Relaxed surfaces of Cu3AsTe4 (P-43m)

Miller indices refer to the conventional cell with roughly a = 6.0 Å. A slab's termination, or an adsorbate's site, needn't be the most stable one. Unless it was free, the lattice is the bulk crystal's, which may come from another functional.

A (111) slab (3 As, 9 Cu and 12 Te atoms), relaxed in r2SCAN with the first 8 atoms held:
24
Lattice="8.4364 0 0 4.2182 7.3062 0 0 0 22.0533" pbc="T T F"
Te 8.436 2.56 10.574
Te 6.435 6.026 10.574
Te 10.438 6.026 10.574
Te 4.218 2.435 10.75
As 0 0 11.479
Cu 4.218 0 11.479
Cu 2.109 3.653 11.479
Cu 6.327 3.653 11.479
Te 2.073 1.197 7.071
Te 6.364 1.197 7.071
Te 4.218 4.913 7.071
Te 8.436 4.871 7.553
Cu 8.436 2.38 8.012
Cu 6.28 6.116 8.012
Cu 10.593 6.116 8.012
As 4.218 2.435 8.077
Te 6.329 3.654 14.043
Te 10.544 3.654 14.043
Te 8.436 7.304 14.043
Te 0 0 14.338
Cu 2.113 1.22 14.473
Cu 6.323 1.22 14.473
Cu 4.218 4.866 14.473
As 8.436 4.871 15.146

A (111) slab (3 As, 9 Cu and 12 Te atoms), relaxed in r2SCAN with the first 12 atoms held:
24
Lattice="8.4364 0 0 4.2182 7.3062 0 0 0 22.0533" pbc="T T F"
As 8.436 4.871 5.658
Cu 2.113 1.22 6.33
Cu 6.323 1.22 6.33
Cu 4.218 4.866 6.33
Te 0 0 6.465
Te 6.329 3.654 6.76
Te 10.544 3.654 6.76
Te 8.436 7.304 6.76
As 0 0 9.324
Cu 4.218 0 9.324
Cu 2.109 3.653 9.324
Cu 6.327 3.653 9.324
Te 4.218 2.435 10.057
Te 8.436 2.531 10.259
Te 6.411 6.04 10.259
Te 10.462 6.04 10.259
As 4.218 2.435 12.735
Cu 8.436 2.377 12.823
Cu 6.277 6.118 12.823
Cu 10.596 6.118 12.823
Te 8.436 4.871 13.265
Te 2.079 1.2 13.755
Te 6.358 1.2 13.755
Te 4.218 4.906 13.755

A (111) slab with H added as an adsorbate (3 As, 9 Cu, 1 H and 12 Te atoms), relaxed in r2SCAN with the first 12 atoms held:
25
Lattice="8.4364 0 0 4.2182 7.3062 0 0 0 22.0533" pbc="T T F"
As 8.436 4.871 5.658
Cu 2.113 1.22 6.33
Cu 6.323 1.22 6.33
Cu 4.218 4.866 6.33
Te 0 0 6.465
Te 6.329 3.654 6.76
Te 10.544 3.654 6.76
Te 8.436 7.304 6.76
As 0 0 9.324
Cu 4.218 0 9.324
Cu 2.109 3.653 9.324
Cu 6.327 3.653 9.324
Te 4.218 2.435 10.075
Te 8.436 2.516 10.229
Te 6.397 6.048 10.229
Te 10.476 6.048 10.229
Cu 8.436 2.335 12.796
As 4.218 2.435 12.755
Cu 6.24 6.139 12.796
Cu 10.633 6.139 12.796
Te 8.436 4.871 13.337
Te 2.071 1.196 13.759
Te 6.365 1.196 13.759
Te 4.218 4.914 13.759
H 8.436 4.871 15.001

A (111) slab with H added as an adsorbate (3 As, 9 Cu, 1 H and 12 Te atoms), relaxed in r2SCAN with the first 12 atoms held:
25
Lattice="8.4364 0 0 4.2182 7.3062 0 0 0 22.0533" pbc="T T F"
As 8.436 4.871 5.658
Cu 2.113 1.22 6.33
Cu 6.323 1.22 6.33
Cu 4.218 4.866 6.33
Te 0 0 6.465
Te 6.329 3.654 6.76
Te 10.544 3.654 6.76
Te 8.436 7.304 6.76
As 0 0 9.324
Cu 4.218 0 9.324
Cu 2.109 3.653 9.324
Cu 6.327 3.653 9.324
Te 4.217 2.436 10.066
Te 6.391 6.052 10.173
Te 8.446 2.529 10.273
Te 10.469 6.033 10.273
Cu 5.903 6.333 12.627
As 4.286 2.396 12.734
Cu 8.55 2.292 12.819
H 7.444 5.444 12.808
Cu 10.727 6.062 12.819
Te 8.754 4.687 13.633
Te 6.429 1.159 13.709
Te 2.178 1.169 13.84
Te 4.294 4.836 13.84

A (111) slab with H added as an adsorbate (3 As, 9 Cu, 1 H and 12 Te atoms), relaxed in r2SCAN with the first 12 atoms held:
25
Lattice="8.4364 0 0 4.2182 7.3062 0 0 0 22.0533" pbc="T T F"
Te 2.073 1.197 5.821
Te 6.364 1.197 5.821
Te 4.218 4.913 5.821
Te 8.436 4.871 6.303
As 4.218 2.435 6.827
Cu 8.436 2.38 6.762
Cu 6.28 6.116 6.762
Cu 10.593 6.116 6.762
Te 8.436 2.56 9.324
Te 6.435 6.026 9.324
Te 10.438 6.026 9.324
Te 4.218 2.435 9.5
Cu 4.218 0.001 10.236
Cu 2.11 3.653 10.236
Cu 6.327 3.653 10.236
As 0 0 10.294
Te 4.218 0.023 12.805
Te 2.129 3.642 12.805
Te 6.307 3.642 12.805
Cu 2.093 1.208 13.419
Cu 6.343 1.208 13.419
Cu 4.218 4.889 13.419
As 8.436 4.871 13.875
Te 0 0 14.121
H 0 0 15.791

A (111) slab with CO added as an adsorbate (3 As, 1 C, 9 Cu, 1 O and 12 Te atoms), relaxed in r2SCAN with the first 12 atoms held:
26
Lattice="8.4364 0 0 4.2182 7.3062 0 0 0 22.0533" pbc="T T F"
Te 2.073 1.197 5.821
Te 6.364 1.197 5.821
Te 4.218 4.913 5.821
Te 8.436 4.871 6.303
As 4.218 2.435 6.827
Cu 8.436 2.38 6.762
Cu 6.28 6.116 6.762
Cu 10.593 6.116 6.762
Te 8.436 2.56 9.324
Te 6.435 6.026 9.324
Te 10.438 6.026 9.324
Te 4.218 2.435 9.5
Cu 6.339 3.661 10.222
Cu 10.534 3.661 10.222
As 4.218 7.287 10.313
Cu 8.436 7.283 10.251
Te 4.218 0.01 12.819
Te 2.162 3.713 12.784
Te 6.274 3.713 12.784
Te 4.218 7.259 13.07
Cu 2.088 1.263 13.157
Cu 6.348 1.263 13.157
Cu 4.218 4.845 13.924
As 8.436 4.851 13.878
C 4.216 4.712 15.749
O 4.214 4.622 16.881

A (111) slab with CO added as an adsorbate (3 As, 1 C, 9 Cu, 1 O and 12 Te atoms), relaxed in r2SCAN with the first 12 atoms held:
26
Lattice="8.4364 0 0 4.2182 7.3062 0 0 0 22.0533" pbc="T T F"
As 8.436 4.871 5.658
Cu 2.113 1.22 6.33
Cu 6.323 1.22 6.33
Cu 4.218 4.866 6.33
Te 0 0 6.465
Te 6.329 3.654 6.76
Te 10.544 3.654 6.76
Te 8.436 7.304 6.76
As 0 0 9.324
Cu 4.218 0 9.324
Cu 2.109 3.653 9.324
Cu 6.327 3.653 9.324
Te 4.216 2.437 10.055
Te 8.41 2.467 10.171
Te 10.504 6.095 10.172
Te 6.612 5.924 10.513
Cu 8.26 2.441 12.738
Cu 10.453 6.242 12.739
As 4.079 2.521 12.772
Te 8.131 5.049 12.871
Te 6.219 1.283 13.77
Te 1.881 1.406 13.825
Te 3.943 4.98 13.828
Cu 6.272 6.126 14.274
C 6.557 5.957 16.095
O 6.749 5.844 17.207

A (111) slab (3 As, 9 Cu and 12 Te atoms), relaxed in r2SCAN with the first 12 atoms held:
24
Lattice="8.4364 0 0 4.2182 7.3062 0 0 0 22.0533" pbc="T T F"
Te 2.073 1.197 5.821
Te 6.364 1.197 5.821
Te 4.218 4.913 5.821
Te 8.436 4.871 6.303
As 4.218 2.435 6.827
Cu 8.436 2.38 6.762
Cu 6.28 6.116 6.762
Cu 10.593 6.116 6.762
Te 8.436 2.56 9.324
Te 6.435 6.026 9.324
Te 10.438 6.026 9.324
Te 4.218 2.435 9.5
Cu 6.342 3.662 10.217
Cu 10.53 3.662 10.217
Cu 8.436 7.29 10.215
As 0 -0.001 10.321
Te 6.335 3.656 12.781
Te 10.537 3.656 12.781
Te 8.436 7.291 12.779
Cu 2.119 1.221 13.225
Cu 6.317 1.221 13.225
Cu 4.218 4.858 13.227
Te 4.218 7.304 13.176
As 8.436 4.865 13.898

A (111) slab (3 As, 9 Cu and 12 Te atoms), relaxed in HSE06+D4 with the first 12 atoms held:
24
Lattice="8.4364 0 0 4.2182 7.3062 0 0 0 22.0533" pbc="T T F"
As 8.436 4.871 5.658
Cu 2.113 1.22 6.33
Cu 6.323 1.22 6.33
Cu 4.218 4.866 6.33
Te 0 0 6.465
Te 6.329 3.654 6.76
Te 10.544 3.654 6.76
Te 8.436 7.304 6.76
As 0 0 9.324
Cu 4.218 0 9.324
Cu 2.109 3.653 9.324
Cu 6.327 3.653 9.324
Te 4.218 2.435 10.031
Te 8.436 2.5 10.221
Te 6.383 6.056 10.221
Te 10.49 6.056 10.221
As 4.218 2.435 12.63
Cu 8.436 2.303 12.767
Cu 6.212 6.155 12.767
Cu 10.661 6.155 12.767
Te 8.436 4.871 12.854
Te 2.153 1.243 13.719
Te 6.283 1.243 13.719
Te 4.218 4.82 13.719

A (111) slab with H added as an adsorbate (3 As, 9 Cu, 1 H and 12 Te atoms), relaxed in HSE06+D4 with the first 12 atoms held:
25
Lattice="8.4364 0 0 4.2182 7.3062 0 0 0 22.0533" pbc="T T F"
As 8.436 4.871 5.658
Cu 2.113 1.22 6.33
Cu 6.323 1.22 6.33
Cu 4.218 4.866 6.33
Te 0 0 6.465
Te 6.329 3.654 6.76
Te 10.544 3.654 6.76
Te 8.436 7.304 6.76
As 0 0 9.324
Cu 4.218 0 9.324
Cu 2.109 3.653 9.324
Cu 6.327 3.653 9.324
Te 4.218 2.435 10.054
Te 8.436 2.47 10.184
Te 6.357 6.071 10.184
Te 10.516 6.071 10.184
Cu 8.436 2.314 12.735
As 4.218 2.435 12.657
Cu 6.222 6.149 12.735
Cu 10.651 6.149 12.735
Te 8.436 4.871 13.196
Te 2.137 1.234 13.701
Te 6.299 1.234 13.701
Te 4.218 4.838 13.701
H 8.436 4.871 14.854

A (111) slab (3 As, 9 Cu and 12 Te atoms), relaxed in HSE06+D4 with the first 12 atoms held:
24
Lattice="8.4364 0 0 4.2182 7.3062 0 0 0 22.0533" pbc="T T F"
Te 2.073 1.197 5.821
Te 6.364 1.197 5.821
Te 4.218 4.913 5.821
Te 8.436 4.871 6.303
As 4.218 2.435 6.827
Cu 8.436 2.38 6.762
Cu 6.28 6.116 6.762
Cu 10.593 6.116 6.762
Te 8.436 2.56 9.324
Te 6.435 6.026 9.324
Te 10.438 6.026 9.324
Te 4.218 2.435 9.5
As 0 0 10.204
Cu 6.338 3.659 10.206
Cu 10.535 3.659 10.206
Cu 8.436 7.294 10.206
Te 6.355 3.669 12.765
Te 10.517 3.669 12.765
Te 8.436 7.274 12.765
Te 0 0 12.874
Cu 2.116 1.221 13.16
Cu 6.321 1.221 13.16
Cu 4.218 4.863 13.16
As 8.436 4.871 13.84

A (111) slab with CO added as an adsorbate (3 As, 1 C, 9 Cu, 1 O and 12 Te atoms), relaxed in HSE06+D4 with the first 12 atoms held:
26
Lattice="8.4364 0 0 4.2182 7.3062 0 0 0 22.0533" pbc="T T F"
Te 2.073 1.197 5.821
Te 6.364 1.197 5.821
Te 4.218 4.913 5.821
Te 8.436 4.871 6.303
As 4.218 2.435 6.827
Cu 8.436 2.38 6.762
Cu 6.28 6.116 6.762
Cu 10.593 6.116 6.762
Te 8.436 2.56 9.324
Te 6.435 6.026 9.324
Te 10.438 6.026 9.324
Te 4.218 2.435 9.5
Cu 6.335 3.658 10.21
Cu 10.539 3.657 10.206
As 4.218 7.291 10.191
Cu 8.436 7.29 10.238
Te 4.217 0.015 12.797
Te 8.435 0.004 12.822
Te 6.288 3.777 12.762
Te 10.578 3.773 12.758
Cu 2.091 1.305 13.045
Cu 6.344 1.308 13.039
Cu 4.212 4.944 13.802
As 8.435 4.888 13.828
C 4.176 4.98 15.666
O 4.123 4.985 16.792
